Relaxed structures: MgAg2GeS4

In MgAg2GeS4, a fraction x of the Ag atoms was replaced by Au. Every composition used one cell of 8 atoms with 2 of these sites, and the atoms and the lattice relaxed.

MgAg2GeS4 (I-4), relaxed in PBEsol+D3(BJ) (VASP):
{"group": "I-4", "cell": {"a": 5.595, "c": 10.813}, "sites": [["Ag", "2a", 0, 0, 0], ["Ag", "2d", 0, 0.5, 0.75], ["Ge", "2c", 0, 0.5, 0.25], ["Mg", "2b", 0, 0, 0.5], ["S", "8g", 0.2268, 0.2659, 0.3692]]}

MgAgAuGeS4 (I-4), unstable to distortion according to a learned potential, relaxed in PBEsol (our DFT code):
{"group": "I-4", "cell": {"a": 5.617, "c": 10.975}, "sites": [["Ag", "2d", 0, 0.5, 0.75], ["Au", "2a", 0, 0, 0], ["Ge", "2c", 0, 0.5, 0.25], ["Mg", "2b", 0, 0, 0.5], ["S", "8g", 0.2288, 0.2687, 0.3691]]}

MgAgAuGeS4 (I-4), unstable to distortion according to a learned potential, relaxed in PBEsol+D3(BJ) (VASP):
{"group": "I-4", "cell": {"a": 5.561, "c": 10.891}, "sites": [["Ag", "2d", 0, 0.5, 0.75], ["Au", "2a", 0, 0, 0], ["Ge", "2c", 0, 0.5, 0.25], ["Mg", "2b", 0, 0, 0.5], ["S", "8g", 0.2298, 0.2665, 0.3696]]}

MgAu2GeS4 (I-4), unstable to distortion according to a learned potential, relaxed in PBEsol (our DFT code):
{"group": "I-4", "cell": {"a": 5.563, "c": 11.122}, "sites": [["Au", "2a", 0, 0, 0], ["Au", "2d", 0, 0.5, 0.75], ["Ge", "2c", 0, 0.5, 0.25], ["Mg", "2b", 0, 0, 0.5], ["S", "8g", 0.2324, 0.2664, 0.3681]]}

MgAu2GeS4 (I-4), unstable to distortion according to a learned potential, relaxed in PBEsol+D3(BJ) (VASP):
{"group": "I-4", "cell": {"a": 5.509, "c": 11.038}, "sites": [["Au", "2a", 0, 0, 0], ["Au", "2d", 0, 0.5, 0.75], ["Ge", "2c", 0, 0.5, 0.25], ["Mg", "2b", 0, 0, 0.5], ["S", "8g", 0.2329, 0.2645, 0.3689]]}
